Relaxed point defects in AlIn7As8 (P3m1)

Each is one defect in a periodic cell, named by the atoms that it adds and removes. Nearby atoms may have rearranged, and its site needn't be the most stable one. Unless it was free, the lattice is the bulk crystal's, which may come from another functional.

One interstitial In atom (Al3As24In22, charge +3), relaxed in r2SCAN+rVV10:
49
Lattice="8.5026 0 -6.991 -4.2513 7.3634 -6.991 4.2513 7.3634 6.991" pbc="T T T"
As 4.389 7.431 -11.56
In 2.159 6.134 -10.486
In 6.4 6.042 -10.399
As 2.374 6.101 -7.871
As 6.272 6.144 -7.8
As 4.191 9.693 -7.807
In 0.156 7.159 -7.121
Al 4.301 7.379 -6.99
In 8.427 7.384 -6.991
In 6.311 11.026 -7.017
In 6.342 3.636 -6.936
In -1.99 8.694 -5.703
As 4.375 7.451 -4.541
As 2.13 3.742 -4.352
As 8.541 7.333 -4.376
As 0.02 7.353 -4.363
As 2.213 11.082 -4.353
As 6.46 11.08 -4.402
As 6.346 3.72 -4.318
In 0.055 2.442 -3.46
In 4.231 2.474 -3.463
In 2.344 6.207 -3.549
In 6.4 6.174 -3.45
In 4.342 9.847 -3.477
In 8.551 9.796 -3.505
In 8.443 2.512 -3.411
In 0.12 9.89 -3.413
As 10.651 6.147 -0.891
As 2.207 6.396 -0.915
As 4.255 9.726 -0.858
As 8.513 9.766 -0.891
As -0.007 2.323 -0.811
As 4.152 2.408 -0.8
As 6.236 6.162 -0.833
As -0.028 9.843 -0.832
As 2.012 13.542 -0.846
In 2.035 3.955 -0.135
Al 12.65 7.285 -0.079
In 6.315 3.666 0.026
In 8.45 7.319 -0.014
Al 4.282 7.41 -0.009
In 2.141 11.031 0.014
In 6.394 10.957 0.015
As 4.365 7.41 2.455
As 2.12 3.732 2.62
As 8.577 7.397 2.622
As 2.178 11.008 2.631
In 6.429 6.176 3.499
In 2.262 6.299 3.479

One interstitial In atom (Al3As24In22, charge +1), relaxed in r2SCAN+rVV10:
49
Lattice="8.5026 0 -6.991 -4.2513 7.3634 -6.991 4.2513 7.3634 6.991" pbc="T T T"
As 4.402 7.469 -11.559
In 2.367 6.268 -10.549
In 4.301 9.839 -10.439
As 6.254 6.167 -7.851
As 2.236 6.202 -7.816
As 4.24 9.698 -7.811
In 6.337 3.677 -6.974
In 8.459 7.309 -6.977
In -0.067 7.378 -6.968
Al 4.276 7.368 -7.01
In 2.09 10.995 -6.985
In 6.351 11.04 -6.967
As 4.291 7.219 -4.56
As 2.117 3.666 -4.358
As 0.04 7.371 -4.357
As 2.163 11.066 -4.35
As 6.407 3.667 -4.348
As 8.49 7.354 -4.347
As 6.378 11.075 -4.338
In 4.277 9.592 -3.583
In 4.268 2.443 -3.506
In -0.016 2.462 -3.493
In 2.163 6.128 -3.496
In -2.093 6.168 -3.485
In 10.634 6.159 -3.451
In 0.016 9.842 -3.505
In 8.519 9.822 -3.501
In 6.389 6.114 -3.442
In 4.25 12.277 -2.228
As -0.066 2.351 -0.866
As 4.201 2.445 -0.885
As 2.161 6.151 -0.862
As 4.209 9.617 -0.861
As -0.069 9.764 -0.886
As 8.489 9.778 -0.879
As 1.912 13.567 -0.868
As 6.226 6.142 -0.816
As 10.676 6.18 -0.816
In 2.059 3.653 -0.007
Al 4.181 7.277 -0.035
In 8.44 7.32 0.008
Al 12.666 7.406 -0.026
In 2.037 10.996 -0.001
In 6.372 10.977 0.02
As 4.113 7.439 2.416
As 2.139 3.72 2.622
As 8.518 7.329 2.648
As 2.128 11.083 2.615
In 6.174 6.268 3.398

In in place of one As atom (Al3As23In22, charge -2), relaxed in r2SCAN+rVV10:
48
Lattice="8.5026 0 -6.991 -4.2513 7.3634 -6.991 4.2513 7.3634 6.991" pbc="T T T"
As 4.289 7.383 -11.527
In 2.201 6.162 -10.467
As 6.203 6.172 -7.864
As 4.232 9.643 -7.883
As 2.184 6.123 -7.824
Al 4.189 7.344 -7.053
In 8.407 7.339 -7.055
In 6.357 3.661 -7.04
In -0.054 7.283 -7.007
In 2.15 11.038 -6.992
In 6.309 11.021 -7.002
As 4.302 7.394 -4.612
As 8.564 7.375 -4.451
As 6.422 3.732 -4.434
As 0.042 7.36 -4.367
As 6.374 11.052 -4.357
As 2.174 3.693 -4.342
As 2.195 11.026 -4.33
In 0.044 2.443 -3.463
In 8.52 2.459 -3.525
In -2.121 6.178 -3.498
In 2.249 6.189 -3.52
In 6.412 6.205 -3.499
In 0.032 9.844 -3.511
In 8.537 9.819 -3.523
In 4.343 2.5 -3.436
In 4.282 9.747 -3.434
As 2.11 6.202 -0.872
As -0.049 9.813 -0.887
As 8.522 9.771 -0.9
As 1.985 13.547 -0.886
As 0.003 2.34 -0.831
As 4.252 2.384 -0.822
In 6.137 6.221 -0.832
As 10.744 6.189 -0.792
As 4.191 9.716 -0.795
In 2.134 3.688 -0.018
In 8.457 7.276 0.021
In 6.388 10.963 0.009
In 2.084 11.068 -0.022
Al 4.064 7.391 0.065
As 4.247 7.393 2.527
As 2.146 3.733 2.624
As 2.173 11.075 2.62
As 8.582 7.413 2.677
In 6.409 6.17 3.445
In 2.172 6.195 3.566
Al 4.255 7.357 6.97

In in place of one As atom (Al3As23In22, charge -1, atomic moments summing to 0.6 μB), relaxed in r2SCAN+rVV10:
48
Lattice="8.5026 0 -6.991 -4.2513 7.3634 -6.991 4.2513 7.3634 6.991" pbc="T T T"
As 4.273 7.378 -11.526
In 2.205 6.143 -10.467
In 6.368 6.17 -10.498
As 6.217 6.127 -7.872
As 4.274 9.617 -7.902
As 2.19 6.135 -7.832
In 6.331 3.606 -7.07
Al 4.21 7.321 -7.061
In 8.43 7.315 -7.062
In -0.018 7.363 -7.016
In 2.28 11.046 -6.953
In 6.342 10.989 -7.005
As 4.284 7.403 -4.62
As 6.413 3.7 -4.466
As 8.528 7.349 -4.452
As 0.028 7.36 -4.376
As 6.373 11.044 -4.366
As 2.157 3.707 -4.341
As 2.186 11.034 -4.314
In 0.039 2.447 -3.465
In 4.324 2.52 -3.455
In 8.514 2.452 -3.541
In 2.234 6.203 -3.525
In 6.366 6.164 -3.545
In 0.019 9.833 -3.514
In 8.522 9.792 -3.538
In 10.645 6.185 -3.446
In 4.284 9.753 -3.438
As 2.165 6.214 -0.872
In 6.13 6.247 -0.864
As 8.456 9.696 -0.908
As -0.017 9.799 -0.89
As 1.992 13.595 -0.857
As 0.012 2.341 -0.839
As 4.305 2.49 -0.833
As 10.745 6.156 -0.811
As 4.178 9.765 -0.801
In 2.135 3.708 -0.012
Al 12.743 7.371 -0.011
In 6.37 10.987 0.016
In 2.075 11.104 -0.006
In 8.534 7.248 0.124
Al 4.077 7.474 0.089
As 4.226 7.395 2.539
As 2.141 3.726 2.622
As 2.156 11.061 2.631
As 8.549 7.397 2.737
In 6.361 6.163 3.487

As in place of one In atom (Al6As49In41, charge +2), relaxed in r2SCAN+rVV10:
96
Lattice="0 0 13.982 12.7538 7.3634 0 0 14.7269 0" pbc="T T T"
In 8.505 7.341 -0.001
In 6.353 11.047 0
As 4.263 7.405 2.452
As 12.724 7.351 2.45
As 8.54 14.718 2.453
As 0.044 7.319 2.632
As 8.481 7.323 2.635
As 2.162 11.101 2.63
As 6.357 11.112 2.635
As 10.695 11.053 2.632
As 10.579 18.414 2.632
As 2.228 3.626 2.689
As 6.282 3.633 2.69
As 4.252 14.845 2.688
In 0 2.354 3.545
As 4.247 2.457 3.487
In 10.638 6.147 3.532
In 2.224 6.193 3.545
In 6.294 6.19 3.547
In 0.002 9.822 3.485
In 4.256 9.812 3.531
In 8.503 9.826 3.488
In 10.622 13.513 3.531
In 2.035 13.556 3.538
In 8.502 17.09 3.54
In 6.469 13.564 3.551
As 4.24 2.45 5.975
As 8.486 9.813 6.111
As 12.738 17.174 6.11
As 2.224 6.218 6.165
As 6.272 6.211 6.168
As 10.729 6.198 6.164
As 4.238 9.695 6.164
As 12.721 9.689 6.166
As 1.996 13.536 6.161
As 6.494 13.548 6.171
As 10.514 13.552 6.164
As 8.513 17.053 6.162
In 2.066 3.713 6.932
In 4.241 14.66 6.933
In 6.42 18.431 6.934
Al 4.248 7.368 7.018
In 8.516 7.363 7.013
Al 12.746 7.357 7.015
In 2.117 11.023 7.01
In 6.361 11.028 7.012
In 10.604 11.05 7.013
Al 8.506 14.725 7.018
In 12.732 14.722 7.008
In 10.63 18.422 7.009
As 0 0.001 9.478
As 4.257 7.377 9.48
As 8.515 14.73 9.481
As 2.131 3.689 9.568
As 6.39 3.691 9.571
As 0.016 7.352 9.636
As 8.503 7.356 9.64
As 2.144 11.067 9.638
As 6.376 11.066 9.639
As 10.652 11.054 9.641
As 4.257 14.73 9.569
As 10.618 18.416 9.637
In 4.257 2.461 10.413
In 0.017 2.419 10.488
In 2.17 6.148 10.496
In 6.34 6.151 10.492
In 10.657 6.155 10.504
In 0.004 9.823 10.489
In 4.255 9.794 10.504
In 8.506 9.824 10.499
In 2.1 13.537 10.494
In 6.407 13.537 10.493
In 10.607 13.521 10.503
In 8.493 17.148 10.495
As 4.237 2.448 13.045
As 10.732 6.196 13.143
As 4.24 9.691 13.144
As 8.487 9.811 13.128
As 10.515 13.555 13.144
As 12.739 17.173 13.119
As 2.222 6.178 13.156
As 6.275 6.171 13.153
As 12.752 9.709 13.151
As 2.032 13.552 13.154
As 6.461 13.562 13.156
As 8.479 17.074 13.155
Al 0.001 0 13.96
In 2.14 3.664 13.955
In 6.339 3.662 13.96
Al 4.252 7.355 13.962
In 2.127 11.038 13.975
In 10.625 11.049 13.978
In 4.248 14.748 13.955
Al 8.496 14.729 13.963
In 12.746 14.707 13.977
In 10.611 18.418 13.976

As in place of one Al atom (Al5As49In42, charge +2), relaxed in r2SCAN+rVV10:
96
Lattice="0 0 13.982 12.7538 7.3634 0 0 14.7269 0" pbc="T T T"
In 2.179 3.691 0.043
Al 4.252 7.361 0.006
In 8.458 7.4 0.045
In 2.087 10.973 0.047
In 10.552 11.04 0.041
In 6.345 11.055 0.019
As 0 14.723 0.003
Al 8.505 14.723 0.006
In 12.748 14.693 0.02
In 4.286 14.767 0.036
In 6.386 18.408 0.021
In 10.639 18.351 0.039
As 0.008 0.006 2.49
As 4.261 7.37 2.47
As 8.513 14.733 2.47
As 6.404 3.698 2.644
As 0.012 7.354 2.642
As 6.373 11.062 2.641
As 10.627 11.07 2.649
As 4.284 14.736 2.647
As 10.628 18.396 2.648
As 2.149 3.707 2.652
As 8.49 7.373 2.653
As 2.146 11.032 2.655
In 0.007 2.499 3.489
In 4.274 2.468 3.524
In 10.603 6.123 3.492
In 2.17 6.183 3.524
In 6.329 6.156 3.523
In 0.004 9.808 3.526
In 4.275 9.771 3.522
In 8.495 9.834 3.525
In 2.167 13.489 3.489
In 6.436 13.52 3.522
In 10.599 13.546 3.52
In 8.495 17.134 3.521
As 4.242 2.449 6.138
As 10.728 6.194 6.129
As 12.743 9.698 6.125
As 8.484 9.814 6.141
As 2.019 13.548 6.125
As 12.738 17.169 6.141
As 2.228 6.196 6.159
As 6.268 6.186 6.159
As 4.24 9.696 6.157
As 10.52 13.547 6.157
As 6.478 13.561 6.157
As 8.493 17.059 6.157
Al 0 14.724 6.926
In 2.11 3.688 6.983
In 8.496 7.346 6.986
Al 4.251 7.361 6.996
In 2.124 11.039 6.987
In 10.626 11.042 6.991
In 6.352 11.055 6.994
In 4.25 14.709 6.987
Al 8.503 14.724 6.993
In 12.75 14.7 6.995
In 6.382 18.408 6.995
In 10.609 18.412 6.99
As 0.007 0.004 9.402
As 4.259 7.369 9.466
As 8.511 14.729 9.463
As 2.123 3.701 9.629
As 0.009 7.35 9.626
As 8.506 7.35 9.632
As 2.155 11.058 9.634
As 6.371 11.061 9.625
As 10.656 11.06 9.637
As 4.263 14.716 9.632
As 6.406 18.424 9.626
As 10.621 18.422 9.634
In 0.013 2.397 10.431
In 10.684 6.173 10.434
In 2.079 13.535 10.43
In 4.263 2.464 10.454
In 2.163 6.168 10.501
In 6.34 6.156 10.5
In 0.006 9.818 10.454
In 4.266 9.779 10.499
In 8.504 9.825 10.455
In 6.421 13.52 10.5
In 10.6 13.531 10.497
In 8.503 17.14 10.497
As 4.257 2.459 13.083
As 2.219 6.183 13.143
As 6.28 6.181 13.143
As 10.721 6.192 13.137
As 4.23 9.709 13.141
As 12.745 9.7 13.138
As 8.463 9.818 13.084
As 2.019 13.545 13.138
As 10.527 13.533 13.14
As 6.465 13.557 13.142
As 8.495 17.07 13.14
As 12.737 17.147 13.084
